Relaxed structures: Cmc21 Ge2ON2(100) on P63/mmc MoSe2(0001)

2 cells of Ge2ON2(100) on 6 of MoSe2(0001), with [010] along [1-100]; the film is strained by −0.2% and −2.8% in the plane and +1.1% along its normal. The learned potential PET-MAD placed the film on the substrate, for up to three pairs of terminations. DFT then relaxed up to 6 Å on each side of the interface, with the rest of the substrate held and the rest of the film rigid, and the same atoms of each slab alone.

The interface (32 Ge, 24 Mo, 32 N, 16 O and 48 Se atoms), relaxed in r2SCAN+rVV10:
152
Lattice="0 5.733 0 -9.9299 0 0 0 0 57.6" pbc="T T F"
Se -8.27 0.955 6.927
Se -4.96 0.955 6.927
Se -1.65 0.955 6.927
Se -9.925 3.822 6.927
Se -6.615 3.822 6.927
Se -3.305 3.822 6.927
Mo -9.927 1.91 8.582
Mo -6.617 1.91 8.582
Mo -3.307 1.91 8.582
Mo -8.272 4.777 8.582
Mo -4.962 4.777 8.582
Mo -1.652 4.777 8.582
Se -8.273 0.954 10.231
Se -4.963 0.954 10.231
Se -1.653 0.954 10.231
Se -9.928 3.821 10.231
Se -6.617 3.821 10.231
Se -3.308 3.821 10.231
Se -6.62 1.911 13.516
Se -3.31 1.911 13.516
Se 0 1.911 13.516
Se -8.275 4.777 13.516
Se -4.965 4.777 13.516
Se -1.655 4.777 13.516
Mo -8.275 0.956 15.175
Mo -4.965 0.956 15.175
Mo -1.655 0.956 15.175
Mo -6.62 3.822 15.175
Mo -3.31 3.822 15.175
Mo 0 3.822 15.175
Se -6.62 1.911 16.834
Se -3.31 1.911 16.834
Se 0 1.911 16.834
Se -8.275 4.777 16.834
Se -4.965 4.777 16.834
Se -1.655 4.777 16.834
Se -8.275 0.956 20.079
Se -4.965 0.956 20.079
Se -1.655 0.956 20.079
Se -6.62 3.822 20.079
Se -3.31 3.822 20.079
Se 0 3.822 20.079
Mo -6.62 1.911 21.738
Mo -3.31 1.911 21.738
Mo 0 1.911 21.738
Mo -8.275 4.777 21.738
Mo -4.965 4.777 21.738
Mo -1.655 4.777 21.738
Se -8.275 0.956 23.397
Se -4.965 0.956 23.397
Se -1.655 0.956 23.397
Se -6.62 3.822 23.397
Se -3.31 3.822 23.397
Se 0 3.822 23.397
Se -9.911 0.013 26.626
Se -6.606 0.02 26.639
Se -3.304 0.012 26.626
Se -1.641 2.833 26.63
Se -8.262 2.87 26.65
Se -4.953 2.871 26.652
Mo -1.641 4.748 28.246
Mo -9.913 1.913 28.309
Mo -6.608 1.921 28.307
Mo -3.301 1.912 28.308
Mo -8.262 4.797 28.286
Mo -4.951 4.797 28.29
Se -8.257 2.898 29.945
Se -4.955 2.895 29.95
Se -3.276 5.715 29.915
Se -0.014 5.705 29.917
Se -6.609 0.001 29.957
Se -1.638 2.892 29.952
O -4.337 1.048 31.926
O -8.868 1.134 31.862
Ge -1.14 4.29 33.202
Ge -3.647 0.471 33.346
Ge -8.61 0.439 33.365
N -1.87 0.201 33.678
N -9.305 4.479 33.669
N -4.288 4.455 33.733
N -6.825 0.237 33.812
Ge -6.033 4.415 33.828
N -6.884 3.058 34.536
N -1.786 3.08 34.495
N -9.273 1.537 34.719
N -4.273 1.575 34.734
Ge -1.134 1.389 34.855
Ge -6.059 1.471 34.913
Ge -8.691 3.25 34.86
Ge -3.535 3.236 34.894
O -6.585 0.967 36.507
O -1.649 0.991 36.496
O -9.002 3.874 36.477
O -4.026 3.862 36.471
Ge -6.095 1.507 38.096
Ge -1.13 1.507 38.096
Ge -8.579 3.331 38.097
Ge -3.614 3.331 38.097
N -9.288 1.677 38.393
N -4.323 1.677 38.393
N -6.806 3.162 38.39
N -1.841 3.162 38.39
N -6.805 0.296 39.26
N -1.84 0.296 39.26
N -9.287 4.544 39.26
N -4.322 4.544 39.26
Ge -8.578 0.465 39.555
Ge -3.612 0.465 39.555
Ge -6.095 4.373 39.553
Ge -1.13 4.373 39.553
O -8.98 1.005 41.176
O -4.015 1.005 41.176
O -6.496 3.832 41.175
O -1.531 3.832 41.175
Ge -8.579 0.464 42.798
Ge -3.614 0.464 42.798
Ge -6.095 4.374 42.797
Ge -1.13 4.374 42.797
N -6.806 0.295 43.091
N -1.841 0.295 43.091
N -9.288 4.543 43.094
N -4.323 4.543 43.094
N -9.287 1.677 43.961
N -4.322 1.677 43.961
N -6.805 3.163 43.962
N -1.84 3.163 43.962
Ge -6.095 1.507 44.254
Ge -1.13 1.507 44.254
Ge -8.578 3.331 44.256
Ge -3.612 3.331 44.256
O -6.518 0.966 45.873
O -1.553 0.966 45.873
O -9.037 3.847 45.874
O -4.072 3.847 45.874
Ge -6.117 1.562 47.48
Ge -1.152 1.562 47.48
Ge -8.542 3.337 47.481
Ge -3.577 3.337 47.481
N -6.765 3.232 47.71
N -1.8 3.232 47.71
N -9.309 1.707 47.827
N -4.344 1.707 47.827
Ge -8.517 0.333 48.58
N -6.776 0.305 48.639
Ge -3.552 0.333 48.58
N -1.811 0.305 48.639
N -9.321 4.515 48.643
N -4.356 4.515 48.643
Ge -6.137 4.291 49.164
Ge -1.172 4.291 49.164
O -6.585 3.835 50.671
O -1.62 3.835 50.671

The strained slab of Cmc21 Ge2ON2(100) alone (32 Ge, 32 N and 16 O atoms), relaxed in r2SCAN+rVV10:
80
Lattice="0 5.733 0 -9.9299 0 0 0 0 33.6" pbc="T T F"
O -9.136 1.064 7.37
O -4.171 1.064 7.37
Ge -8.637 0.528 8.833
Ge -3.672 0.528 8.833
N -9.271 4.505 9.348
N -4.306 4.505 9.348
N -6.863 0.273 9.366
N -1.898 0.273 9.366
Ge -6.048 4.456 9.361
Ge -1.083 4.456 9.361
N -6.842 3.091 10.149
N -1.877 3.091 10.149
N -9.257 1.568 10.322
N -4.292 1.568 10.322
Ge -6.073 1.461 10.504
Ge -1.108 1.461 10.504
Ge -8.616 3.246 10.508
Ge -3.651 3.246 10.508
O -6.598 0.993 12.117
O -1.632 0.993 12.117
O -9.015 3.866 12.11
O -4.05 3.866 12.11
Ge -6.107 1.498 13.726
Ge -1.142 1.498 13.726
Ge -8.591 3.321 13.727
Ge -3.626 3.321 13.727
N -9.3 1.667 14.023
N -4.335 1.667 14.023
N -6.818 3.153 14.02
N -1.853 3.153 14.02
N -6.817 0.287 14.89
N -1.852 0.287 14.89
N -9.3 4.534 14.89
N -4.335 4.534 14.89
Ge -8.59 0.455 15.185
Ge -3.625 0.455 15.185
Ge -6.107 4.364 15.183
Ge -1.143 4.364 15.183
O -8.992 0.996 16.807
O -4.027 0.996 16.807
O -6.508 3.823 16.806
O -1.543 3.823 16.806
Ge -8.591 0.455 18.429
Ge -3.626 0.455 18.429
Ge -6.107 4.364 18.428
Ge -1.142 4.364 18.428
N -6.818 0.286 18.722
N -1.853 0.286 18.722
N -9.3 4.534 18.724
N -4.335 4.534 18.724
N -9.3 1.668 19.591
N -4.335 1.668 19.591
N -6.817 3.154 19.592
N -1.852 3.154 19.592
Ge -6.107 1.498 19.884
Ge -1.143 1.498 19.884
Ge -8.59 3.322 19.886
Ge -3.625 3.322 19.886
O -6.53 0.956 21.504
O -1.565 0.956 21.504
O -9.049 3.838 21.504
O -4.084 3.838 21.504
Ge -6.129 1.553 23.11
Ge -1.164 1.553 23.11
Ge -8.555 3.327 23.111
Ge -3.59 3.327 23.111
N -6.777 3.223 23.34
N -1.812 3.223 23.34
N -9.321 1.698 23.457
N -4.356 1.698 23.457
Ge -8.529 0.324 24.211
Ge -3.564 0.324 24.211
N -6.788 0.296 24.269
N -1.823 0.296 24.269
N -9.333 4.505 24.273
N -4.368 4.505 24.273
Ge -6.149 4.282 24.794
Ge -1.184 4.282 24.794
O -6.597 3.826 26.302
O -1.632 3.826 26.302
